Relaxed crystal structures

TiB (Fm-3m), relaxed in r2SCAN:
{"group": "Fm-3m", "cell": {"a": 4.528}, "sites": [["Ti", "4a", 0, 0, 0], ["B", "4b", 0.5, 0.5, 0.5]]}
